Relaxed structures: Al0.375Ga0.625N/In0.25Al0.4375Ga0.3125N on GaN(10−10)

Each layer is strained to the substrate's lattice, and an alloy is one quasirandom cell.

A superlattice of the two layers (Al26Ga30In8N64), relaxed in r2SCAN:
128
Lattice="10.362 0 0 0 6.364 0 0 0 22.1569" pbc="T T T"
N 0.647 1.538 0.904
Ga 3.842 1.583 0.868
Al 9.11 1.589 0.878
N 0.672 4.834 0.859
Ga 3.827 4.783 0.864
Al 9.126 4.778 0.899
N 5.789 1.592 1.026
N 5.775 4.774 1.046
N 8.454 0.002 1.728
N 3.191 0.003 1.827
Ga 1.261 3.187 1.775
N 3.209 3.181 1.773
N 8.5 3.182 1.775
Al 1.291 6.363 1.793
Ga 6.476 0.004 1.878
Ga 6.501 3.18 1.866
N 0.656 0 3.568
Al 3.874 0.004 3.608
Ga 9.059 0.006 3.601
N 0.585 3.183 3.603
Ga 3.887 3.18 3.605
Al 9.042 3.177 3.608
N 5.795 0.039 3.695
N 5.855 3.146 3.69
Ga 1.281 1.593 4.504
N 3.242 1.56 4.492
Al 6.471 1.587 4.546
N 8.393 1.622 4.509
N 8.45 4.744 4.518
Ga 1.278 4.772 4.507
N 3.25 4.805 4.489
Ga 6.473 4.778 4.544
N 0.603 1.627 6.337
Ga 3.868 1.594 6.343
N 5.837 1.589 6.315
Al 9.052 1.596 6.294
N 0.609 4.74 6.345
Ga 3.858 4.771 6.347
Al 9.059 4.772 6.319
N 5.818 4.776 6.361
Ga 1.241 0.004 7.242
Ga 6.492 0.005 7.237
N 8.481 0.017 7.192
Al 1.265 3.18 7.208
Ga 6.471 3.177 7.238
N 8.438 3.171 7.15
N 3.204 0.002 7.254
N 3.181 3.18 7.28
Al 9.03 0.01 9.015
N 0.647 3.188 8.978
Ga 9.05 3.17 9.003
Ga 3.872 0.003 9.085
Al 3.857 3.177 9.064
N 5.77 3.198 9.057
N 5.83 6.345 9.061
N 0.581 6.357 9.09
N 8.302 4.804 9.761
Ga 6.47 1.596 9.938
Ga 1.327 4.746 9.932
Al 6.413 4.764 9.907
Ga 1.247 1.621 9.961
N 3.225 1.627 9.974
N 8.446 1.557 9.992
N 3.293 4.732 10.005
N 5.832 4.765 11.705
Ga 3.897 1.602 11.82
N 5.836 1.592 11.752
Al 9.014 1.606 11.836
N 0.545 1.745 11.778
N 0.753 4.629 11.759
Al 3.906 4.747 11.82
In 9.009 4.763 11.756
In 1.305 0.025 12.735
Ga 6.439 0.003 12.684
Al 1.322 3.168 12.736
Ga 6.419 3.175 12.688
N 8.36 3.067 12.815
N 3.219 3.205 12.756
N 3.414 6.321 12.755
N 8.429 0.116 12.854
N 5.629 3.2 14.421
N 5.691 6.345 14.438
Al 9.126 0.011 14.629
N 0.776 3.142 14.585
Al 3.78 3.181 14.585
Ga 9.167 3.175 14.592
Al 3.85 6.355 14.598
N 0.64 0.048 14.737
N 8.54 1.573 15.448
In 6.43 1.605 15.499
N 3.26 4.776 15.53
In 6.506 4.757 15.504
Al 1.357 1.578 15.561
N 3.277 1.58 15.554
Ga 1.286 4.791 15.582
N 8.637 4.799 15.599
N 0.834 1.477 17.351
Al 3.872 1.572 17.428
Ga 3.889 4.777 17.421
N 0.595 4.909 17.413
N 5.783 1.584 17.515
In 9.08 1.577 17.471
N 5.819 4.77 17.49
Al 9.071 4.791 17.475
Al 1.347 6.359 18.345
N 3.233 0.018 18.363
N 3.419 3.145 18.381
In 1.32 3.212 18.421
Ga 6.443 3.193 18.407
Ga 6.425 6.346 18.401
N 8.45 3.32 18.517
N 8.378 6.226 18.478
N 5.646 6.354 20.136
Al 3.854 3.183 20.224
N 5.703 3.189 20.159
N 0.767 6.326 20.181
Al 3.788 6.357 20.196
Al 9.128 3.208 20.307
Ga 9.168 6.333 20.263
N 0.637 3.219 20.42
N 3.267 1.59 21.127
N 3.211 4.769 21.124
Ga 1.299 1.574 21.211
In 6.495 1.573 21.195
N 8.63 1.614 21.198
Al 1.299 4.791 21.212
In 6.495 4.788 21.217
N 8.618 4.747 21.254
